Relaxed surfaces of Sc3AgN (Pm-3m)

Miller indices refer to the conventional cell with roughly a = 4.4 Å. A slab's termination, or an adsorbate's site, needn't be the most stable one. Unless it was free, the lattice is the bulk crystal's, which may come from another functional.

A (100) slab (3 Ag, 3 N and 9 Sc atoms, net moment 2.8 μB), relaxed in r2SCAN with the first 5 atoms held:
15
Lattice="4.4216 0 0 0 4.4216 0 0 0 25.954" pbc="T T F"
Ag 0 0 11.872
Sc 2.211 2.211 11.872
Sc 2.211 0 14.082
Sc 0 2.211 14.082
N 2.211 2.211 14.082
Sc 2.211 2.211 7.52
Ag 0 0 7.746
N 2.211 2.211 9.629
Sc 2.211 0 9.707
Sc 0 2.211 9.707
Ag 0 0 16.332
Sc 2.211 2.211 16.286
Sc 2.211 0 18.466
Sc 0 2.211 18.466
N 2.211 2.211 18.46

A (110) slab (4 Ag, 4 N and 12 Sc atoms, net moment 3 μB), relaxed in r2SCAN with the first 8 atoms held:
20
Lattice="4.4216 0 0 0 6.2531 0 0 0 27.4062" pbc="T T F"
Ag 0 0 12.14
Sc 0 3.127 12.14
N 2.211 3.127 12.14
Sc 2.211 1.563 13.703
Sc 2.211 4.69 13.703
Sc 0 0 15.266
N 2.211 0 15.266
Ag 0 3.127 15.266
Sc 2.211 4.366 7.894
Sc 0 0.11 8.961
N 2.211 6.149 8.997
Ag 0 3.317 9.234
Sc 2.211 1.745 10.356
Sc 2.211 4.906 10.768
Sc 2.211 1.78 16.638
Sc 2.211 4.872 17.05
Ag 0 0.191 18.172
N 2.211 3.022 18.409
Sc 0 3.237 18.445
Sc 2.211 1.239 19.512

A (210) slab (6 Ag, 6 N and 18 Sc atoms, net moment 4.2 μB), relaxed in r2SCAN with the first 10 atoms held:
30
Lattice="4.4216 0 0 0 9.887 0 0 0 25.7757" pbc="T T F"
Sc 2.211 0 11.405
Sc 0 4.943 11.405
N 2.211 4.943 11.405
Sc 2.211 2.966 12.393
Ag 0 7.91 12.393
Sc 0 0.989 13.382
N 2.211 0.989 13.382
Sc 2.211 5.932 13.382
Ag 0 3.955 14.371
Sc 2.211 8.898 14.371
Sc 0 3.127 7.482
N 2.211 2.912 7.609
Sc 2.211 7.556 7.678
Sc 2.211 1.057 8.469
Ag 0 6.014 8.68
Sc 2.211 4.123 9.312
N 2.211 8.872 9.364
Sc 0 8.894 9.475
Ag 0 1.951 10.364
Sc 2.211 6.984 10.585
Sc 2.211 2.008 15.319
Sc 0 6.919 15.259
N 2.211 6.938 15.379
Sc 2.211 4.935 16.346
Ag 0 9.87 16.495
Sc 2.211 7.949 17.232
N 2.211 2.944 17.285
Sc 0 3.042 17.273
Ag 0 6.119 18.022
Sc 2.211 1.153 18.24

A (310) slab (8 Ag, 8 N and 24 Sc atoms, net moment 5.3 μB), relaxed in r2SCAN with the first 12 atoms held:
40
Lattice="4.4216 0 0 0 13.9823 0 0 0 26.0859" pbc="T T F"
Sc 2.211 2.097 11.645
Sc 2.211 9.089 11.645
Sc 0 0 12.344
N 2.211 0 12.344
Ag 0 6.991 12.344
Sc 2.211 4.894 13.043
Sc 2.211 11.885 13.043
Ag 0 2.796 13.742
Sc 0 9.788 13.742
N 2.211 9.788 13.742
Sc 2.211 0.699 14.441
Sc 2.211 7.69 14.441
Sc 2.211 0.485 7.498
N 2.211 12.548 8.191
Sc 0 12.506 8.269
Ag 0 5.38 8.425
Sc 2.211 3.437 8.944
Sc 2.211 10.461 8.885
Ag 0 1.419 9.408
Sc 0 8.393 9.543
N 2.211 8.43 9.601
Sc 2.211 6.337 10.23
Sc 2.211 13.251 10.281
N 2.211 4.191 10.914
Ag 0 11.183 10.929
Sc 0 4.19 11.038
Sc 0 5.598 15.069
N 2.211 5.601 15.142
Ag 0 12.608 15.191
Sc 2.211 3.488 15.715
Sc 2.211 10.404 15.914
Ag 0 8.321 16.326
Sc 0 1.405 16.479
N 2.211 1.426 16.613
Sc 2.211 6.271 17.163
Sc 2.211 13.252 17.223
Ag 0 4.123 17.609
N 2.211 11.288 17.795
Sc 0 11.082 17.875
Sc 2.211 2.357 18.479
